Relaxed structures from a DFT study of F on O's site in amorphous In2O3

They can include metastable forms and reference structures, such as a clean host or a free molecule. Learned potentials proposed many of the starting structures, and made any amorphous part.

A periodic cell (1 F, 72 In and 107 O atoms, charge -1), relaxed in HSE06:
180
Lattice="13.4625 0 0 0 13.4625 0 0 0 13.4625" pbc="T T T"
O 11.858 6.855 0.099
O 7.302 6.96 0.215
O 1.197 7.104 0.515
In 5.046 10.251 0.526
O 9.599 4.655 0.568
In 6.944 13.323 0.57
O 12.613 4.126 0.7
O 7.776 1.885 0.773
In 5.505 6.085 0.792
In 12.091 13.439 0.772
O 5.219 0.991 0.885
O 0.275 12.234 0.883
In 8.703 10.468 1.044
O 10.656 1.585 1.196
O 2.307 10.284 1.178
In 11.302 8.483 1.278
O 2.486 3.146 1.382
O 6.301 4.161 1.391
O 0.01 1.602 1.527
O 3.546 6.175 1.457
O 2.792 0.019 1.603
In 8.36 5.915 1.646
In 13.102 5.957 1.636
In 2.802 8.245 1.562
O 8.433 12.408 1.724
O 5.775 11.87 1.767
In 11.924 2.882 2.284
O 4.694 9.215 2.38
O 9.794 7.145 2.499
O 10.445 9.954 2.485
In 1.517 11.77 2.511
In 7.64 2.873 2.613
In 1.857 1.644 2.712
O 6.432 6.411 2.749
O 12.629 7.714 2.731
O 11.54 12.81 2.734
In 4.601 13.428 2.727
In 2.925 4.606 2.758
O 7.753 9.747 2.818
In 9.677 0.141 2.867
O 1.118 5.553 2.993
O 8.449 4.727 3.441
O 11.978 4.705 3.423
In 6.261 8.337 3.392
In 7.099 11.642 3.615
O 9.2 1.926 3.691
O 2.491 8.287 3.698
O 3.36 11.762 3.728
O 1.112 0.018 3.828
In 11.651 11.041 3.796
O 6.355 0.12 3.874
O 0.242 10.499 3.875
In 9.408 8.669 3.962
O 6.283 2.947 4.141
O 3.608 1.219 4.246
O 12.042 1.96 4.182
In 10.239 5.545 4.169
In 0.479 8.275 4.165
O 1.874 3.291 4.292
O 4.216 5.152 4.283
In 6.364 5.024 4.379
O 8.955 12.303 4.426
In 3.822 9.847 4.466
In 0.31 4.689 4.713
O 7.695 7.927 4.887
In 13.038 0.398 5.138
O 4.937 8.078 5.118
O 5.871 10.666 5.098
O 10.504 7.238 5.197
In 2.821 13.024 5.296
In 3.343 6.683 5.422
O 10.377 9.97 5.378
In 6.677 1.399 5.489
In 10.448 2.228 5.459
O 1.136 6.551 5.479
O 11.997 12.11 5.585
In 3.326 2.84 5.78
O 10.303 4.249 5.988
O 13.116 8.826 6.074
O 2.444 10.243 6.071
In 0.323 10.814 6.256
In 9.613 11.784 6.304
O 8.567 2.005 6.435
O 6.921 4.763 6.38
In 6.652 8.747 6.43
O 1.069 12.761 6.425
O 13.156 4.059 6.555
In 11.103 8.449 6.701
O 5.123 2.192 6.846
O 12.05 1.275 6.862
O 1.97 1.733 6.924
O 3.756 4.714 6.884
O 4.045 12.824 7.026
In 5.868 11.558 7.112
O 6.859 13.39 7.051
O 7.858 10.515 7.222
O 3.051 7.452 7.342
In 8.635 4.058 7.36
In 0.745 7.367 7.407
In 11.619 4.918 7.647
O 5.162 9.664 7.698
In 5.561 4.01 7.805
O 12.144 6.95 7.916
In 0.328 2.559 7.953
In 3.065 9.607 7.98
O 7.012 7.603 8.116
O 12.737 11.123 8.135
In 8.637 0.751 8.217
In 11.989 13.032 8.164
In 2.129 13.385 8.171
O 9.759 5.571 8.352
In 5.274 0.634 8.509
O 10.025 8.651 8.485
O 1.134 5.768 8.649
O 1.224 8.923 8.648
In 3.151 5.729 8.674
O 9.429 2.721 8.88
O 0.263 0.531 9.121
In 8.889 10.304 9.051
O 2.196 11.45 9.066
O 6.922 1.678 9.163
O 12.327 3.613 9.202
O 7.161 4.644 9.154
In 8.274 6.54 9.36
O 10.621 0.352 9.528
O 1.556 3.264 9.517
In 5.746 8.472 9.513
O 5.469 12.138 9.504
F 8.165 12.475 9.511
O 3.471 0.732 9.579
O 4.366 4.124 9.613
In 11.257 7.509 9.793
In 0.339 10.343 9.815
O 4.326 6.886 10.009
O 4.08 9.634 10.145
In 11.093 2.309 10.365
In 7.986 2.952 10.414
In 0.456 4.876 10.37
O 7.358 9.671 10.388
O 10.006 11.016 10.623
In 3.651 11.732 10.551
In 3.066 2.556 10.652
O 12.314 8.981 10.748
In 5.65 5.295 10.891
O 6.845 7.061 10.858
O 12.366 6.136 11.017
O 9.586 7.036 11.083
In 0.461 0.162 11.216
In 6.599 11.433 11.213
In 3.148 8.237 11.346
O 13.133 11.682 11.322
O 1.759 6.692 11.366
In 9.645 12.957 11.357
O 9.22 1.525 11.537
O 10.208 3.824 11.531
O 1.444 9.441 11.586
O 6.893 3.833 11.867
O 12.478 1.543 11.956
O 4.463 1.931 12.021
O 2.262 12.408 11.973
O 1.402 4.184 12.131
In 11.373 10.455 12.082
O 1.794 1.488 12.161
In 0.025 7.805 12.236
In 8.014 8.286 12.202
O 7.753 12.689 12.278
In 10.724 5.583 12.398
O 4.856 11.708 12.385
O 4.523 5.11 12.644
In 1.032 10.867 13.026
O 10.802 12.311 13.008
In 3.416 0.405 13.097
In 2.504 5.629 13.061
O 4.098 8.427 13.22
O 9.773 9.218 13.229
O 7.045 9.959 13.199
In 0.489 2.734 13.267
In 9.505 2.693 13.265
In 5.729 2.886 13.34
O 12.702 9.522 13.439

A periodic cell (72 In and 108 O atoms), relaxed in r2SCAN:
180
Lattice="13.4625 0 0 0 13.4625 0 0 0 13.4625" pbc="T T T"
O 11.892 6.842 0.058
O 7.3 7.014 0.129
O 9.623 4.701 0.547
O 1.192 7.129 0.5
In 4.952 10.289 0.513
In 6.898 13.382 0.516
In 12.153 0.01 0.718
O 7.754 1.922 0.748
O 12.604 4.074 0.726
In 5.456 6.244 0.692
O 5.181 1.066 0.898
In 8.81 10.583 0.935
O 0.278 12.17 0.867
O 2.473 10.287 1.033
O 10.631 1.571 1.206
In 11.306 8.469 1.214
O 6.37 4.27 1.341
O 2.474 3.089 1.373
O 3.523 6.15 1.443
In 2.797 8.216 1.548
O 2.761 0.025 1.59
In 8.276 5.892 1.574
In 13.08 5.917 1.625
O 0.041 1.578 1.676
O 5.745 11.903 1.704
O 8.396 12.473 1.698
In 11.917 2.845 2.325
O 4.686 9.209 2.344
O 9.783 7.115 2.379
O 10.475 9.987 2.388
In 1.565 11.747 2.449
In 7.6 2.871 2.606
In 2.938 4.572 2.741
O 6.393 6.479 2.664
O 12.581 7.678 2.704
O 7.796 9.791 2.713
O 11.586 12.854 2.735
In 4.574 13.447 2.72
In 9.709 0.198 2.797
In 1.845 1.597 2.818
O 1.126 5.536 2.97
In 6.297 8.398 3.333
O 8.395 4.742 3.413
O 11.985 4.69 3.428
In 7.101 11.681 3.504
O 3.406 11.733 3.642
O 9.243 1.999 3.66
O 2.507 8.27 3.686
O 0.313 10.446 3.709
In 11.771 11.017 3.677
O 6.371 0.176 3.784
In 9.416 8.627 3.815
O 1.099 13.373 3.896
O 6.199 2.988 4.103
In 10.209 5.499 4.101
In 0.475 8.27 4.087
O 12.1 1.966 4.247
O 3.581 1.122 4.324
O 1.897 3.272 4.295
In 6.351 5.098 4.309
O 4.213 5.156 4.265
In 3.852 9.827 4.415
O 8.887 12.459 4.405
In 0.313 4.665 4.7
O 7.717 7.901 4.806
O 5.914 10.659 5.017
O 10.469 7.189 5.115
O 4.956 8.059 5.096
In 12.964 0.298 5.174
O 10.375 9.874 5.233
In 2.758 12.817 5.32
In 6.631 1.424 5.423
O 1.128 6.542 5.444
In 3.342 6.674 5.428
In 10.451 2.223 5.461
O 11.857 12.014 5.57
In 3.343 2.781 5.773
O 13.053 8.841 5.947
O 10.325 4.255 5.986
O 2.533 10.423 6.02
In 9.627 11.609 6.069
O 6.935 4.845 6.311
O 8.502 2.068 6.38
In 6.685 8.696 6.372
In 0.308 10.723 6.511
O 0.966 12.713 6.501
O 13.207 4.024 6.573
In 11.064 8.391 6.61
O 11.905 1.214 6.89
O 5.161 2.217 6.878
O 3.692 4.743 6.851
O 1.99 1.713 6.959
In 5.898 11.543 7.032
O 4.059 12.804 7.038
O 6.86 13.393 6.981
O 7.927 10.513 7.114
In 8.644 4.093 7.325
In 0.728 7.402 7.331
O 3.004 7.498 7.359
In 11.665 4.911 7.627
O 5.212 9.652 7.637
In 5.556 4.126 7.711
O 12.131 6.965 7.837
In 3.105 9.652 7.936
O 9.741 12.525 7.935
In 0.409 2.591 8.01
O 6.997 7.524 8.049
In 8.553 0.789 8.089
O 1.053 9.239 8.23
O 12.584 11.174 8.244
In 2.119 13.391 8.182
In 11.899 13.094 8.32
O 9.818 5.547 8.393
O 10.023 8.694 8.412
In 5.282 0.61 8.481
In 3.065 5.655 8.694
O 1.05 5.899 8.681
O 9.467 2.616 8.849
In 8.965 10.396 8.961
O 7.239 4.563 9.058
O 2.21 11.46 9.072
O 0.323 0.638 9.168
O 12.402 3.629 9.245
O 6.987 1.438 9.313
In 8.277 6.521 9.335
O 1.739 3.467 9.445
In 5.754 8.465 9.445
O 5.627 12.098 9.471
O 3.51 0.666 9.611
O 4.445 4.112 9.56
In 11.243 7.519 9.717
In 0.331 10.372 9.817
O 4.308 6.864 9.963
O 11.084 0.362 10.065
O 4.075 9.637 10.085
O 7.404 9.66 10.274
In 11.078 2.387 10.352
In 7.966 2.913 10.398
In 0.456 4.92 10.405
In 3.71 11.799 10.509
In 3.131 2.553 10.624
O 12.282 9.017 10.678
O 9.824 11.142 10.663
O 6.83 7.064 10.801
In 5.637 5.307 10.873
O 12.348 6.193 10.975
O 9.577 7.067 11.035
In 0.451 0.169 11.264
O 1.772 6.667 11.341
In 3.196 8.204 11.328
In 6.637 11.333 11.292
O 13.101 11.671 11.351
O 10.241 3.864 11.507
O 1.46 9.409 11.485
O 9.198 1.592 11.584
In 9.732 13.056 11.552
O 6.93 3.9 11.834
O 2.252 12.42 11.944
O 4.557 1.924 11.968
In 11.341 10.448 12.03
O 1.86 1.545 12.105
In 8.027 8.323 12.132
O 1.304 4.191 12.176
In 0.019 7.798 12.199
O 7.726 12.785 12.194
O 12.561 1.328 12.393
In 10.702 5.638 12.363
O 4.841 11.747 12.362
O 4.503 5.06 12.627
In 1.05 10.847 12.967
In 3.437 0.432 13.081
In 2.476 5.604 13.067
O 9.788 9.209 13.144
O 7.041 10.033 13.111
O 4.2 8.301 13.196
O 10.695 12.162 13.188
In 9.514 2.751 13.293
In 5.722 2.975 13.323
In 0.596 2.694 13.413
O 12.726 9.506 13.378
